Relaxed surfaces of BaAg8 (Imm2)

Miller indices refer to the conventional cell with roughly a = 4.6 Å, b = 10.2 Å, c = 8.2 Å. A slab's termination, or an adsorbate's site, needn't be the most stable one. Unless it was free, the lattice is the bulk crystal's, which may come from another functional.

A (001) slab (24 Ag and 3 Ba atoms), relaxed in PBEsol with the first 9 atoms held:
27
Lattice="4.6346 0 0 0 10.2773 0 0 0 27.085" pbc="T T F"
Ba 2.317 5.139 12.017
Ag 2.317 1.606 12.707
Ag 2.317 8.671 12.707
Ag 0 0 12.784
Ag 0 2.629 13.71
Ag 0 7.649 13.71
Ag 0 5.139 14.646
Ag 2.317 3.135 15.068
Ag 2.317 7.142 15.068
Ba 0 0 8.294
Ag 2.317 5.139 8.555
Ag 0 3.763 8.873
Ag 0 6.514 8.873
Ag 2.317 2.49 9.492
Ag 2.317 7.787 9.492
Ag 2.317 0 10.551
Ag 0 2.023 10.977
Ag 0 8.254 10.977
Ba 0 0 16
Ag 0 3.459 16.782
Ag 0 6.819 16.782
Ag 2.317 5.139 16.933
Ag 2.317 2.473 17.816
Ag 2.317 7.804 17.816
Ag 2.317 0 18.938
Ag 0 1.446 18.859
Ag 0 8.832 18.859

A (001) slab (48 Ag and 6 Ba atoms), relaxed in PBEsol with the first 20 atoms held:
54
Lattice="9.2693 0 0 0 10.2773 0 0 0 28.1496" pbc="T T F"
Ba 2.317 5.139 12.017
Ba 6.952 5.139 12.017
Ag 2.317 1.606 12.707
Ag 6.952 1.606 12.707
Ag 2.317 8.671 12.707
Ag 6.952 8.671 12.707
Ag 0 0 12.784
Ag 4.635 0 12.784
Ag 0 2.629 13.71
Ag 4.635 2.629 13.71
Ag 0 7.649 13.71
Ag 4.635 7.649 13.71
Ag 0 5.139 14.646
Ag 4.635 5.139 14.646
Ag 2.317 3.135 15.068
Ag 6.952 3.135 15.068
Ag 2.317 7.142 15.068
Ag 6.952 7.142 15.068
Ba 0 0 16.133
Ba 4.635 0 16.133
Ba 0.001 0 8.418
Ag 2.316 5.139 8.578
Ag 6.955 5.139 8.579
Ag 0.001 3.769 8.902
Ag 0.001 6.509 8.902
Ag 4.635 3.791 8.976
Ag 4.635 6.487 8.976
Ag 2.307 2.544 9.615
Ag 6.964 2.544 9.615
Ag 2.307 7.733 9.615
Ag 6.964 7.733 9.615
Ag 2.562 0 10.511
Ag 6.709 0 10.511
Ag 0.001 2.037 11.014
Ag 4.635 1.982 10.969
Ag 0.001 8.241 11.014
Ag 4.635 8.296 10.969
Ag 0.005 3.358 16.694
Ag 0.005 6.92 16.694
Ag 4.64 3.469 16.819
Ag 4.64 6.808 16.819
Ag 2.308 5.139 16.948
Ag 6.975 5.139 16.947
Ag 2.31 2.528 17.916
Ag 6.971 2.53 17.919
Ag 2.31 7.749 17.916
Ag 6.971 7.748 17.919
Ag 4.641 1.473 18.938
Ag 4.641 8.804 18.938
Ag 2.326 0 18.987
Ag 6.956 0 18.989
Ag 0.007 1.472 18.986
Ag 0.007 8.806 18.986
Ba 0.017 5.139 19.402

A (010) slab (24 Ag and 3 Ba atoms), relaxed in PBEsol with the first 9 atoms held:
27
Lattice="4.6346 0 0 0 8.2331 0 0 0 29.6101" pbc="T T F"
Ag 2.317 3.415 13.039
Ag 0 5.171 13.437
Ag 2.317 6.529 13.943
Ag 0 2.412 14.062
Ag 2.317 1.054 14.568
Ag 0 7.532 14.966
Ag 0 1.476 16.571
Ba 2.317 4.106 16.571
Ag 2.317 7.455 16.571
Ag 0 7.775 8.269
Ag 2.317 0.934 8.68
Ag 2.317 6.443 8.843
Ag 0 2.309 8.856
Ag 0 5.19 9.443
Ag 2.317 3.517 9.699
Ag 0 3.362 11.418
Ag 2.317 5.588 11.425
Ba 0 0.003 11.509
Ag 0 7.382 18.027
Ag 2.317 1.072 18.536
Ag 0 2.558 19.061
Ag 2.317 6.582 19.244
Ag 0 5.206 19.776
Ag 2.317 2.906 20.551
Ba 0 0.074 21.224
Ag 2.317 5.358 21.651
Ag 0 3.611 21.918

A (013) slab (32 Ag and 4 Ba atoms), relaxed in PBEsol with the first 15 atoms held:
36
Lattice="4.6346 0 0 2.3173 15.9561 0 0 0 25.816" pbc="T T F"
Ag 2.317 6.888 11.04
Ag 2.317 4.109 11.257
Ag 4.635 8.459 11.38
Ag 2.317 15.354 11.404
Ag 2.317 1.443 11.513
Ba 4.635 12.051 11.624
Ag 4.635 3.27 12.438
Ag 2.317 9.189 12.613
Ag 4.635 15.286 13.203
Ag 4.635 0.861 13.691
Ag 2.317 14.039 13.908
Ag 2.317 2.433 14.031
Ag 4.635 9.327 14.056
Ag 2.317 11.372 14.165
Ba 2.317 6.024 14.276
Ag 4.635 12.98 8.355
Ag 2.318 11.604 8.568
Ag 4.635 10.186 8.727
Ag 2.316 5.504 8.77
Ag 4.635 7.403 8.826
Ag 2.318 14.309 8.885
Ba 4.637 2.216 9.23
Ag 2.317 9.144 9.693
Ag 4.635 15.336 9.825
Ag 4.635 5.38 10.587
Ag 4.635 13.112 15.037
Ag 4.635 3.113 15.327
Ag 2.317 9.234 15.863
Ag 4.634 7.947 16.547
Ag 4.633 10.764 16.461
Ag 2.318 3.798 16.639
Ag 2.315 12.381 16.68
Ba 2.299 15.796 16.671
Ag 4.635 5.255 17.007
Ag 2.317 6.69 17.352
Ag 4.631 13.39 17.764

A (011) slab (16 Ag and 2 Ba atoms), relaxed in PBEsol with the first 7 atoms held:
18
Lattice="4.6346 0 0 2.3173 6.5842 0 0 0 27.2287" pbc="T T F"
Ag 2.317 6.041 11.039
Ag 4.635 4.797 11.782
Ag 4.635 2.087 11.959
Ag 2.317 3.389 12.903
Ag 4.635 3.56 14.326
Ba 2.317 6.578 14.573
Ag 2.317 3.106 15.702
Ag 2.317 2.125 7.861
Ba 4.635 5.269 8.468
Ag 4.635 1.651 9.228
Ag 2.317 3.479 10.178
Ag 2.317 0.902 11.047
Ag 4.635 4.95 16.585
Ag 4.635 2.333 17.307
Ag 2.317 0.894 17.515
Ag 2.317 6.153 18.064
Ag 2.317 3.494 18.459
Ag 4.635 4.883 19.224
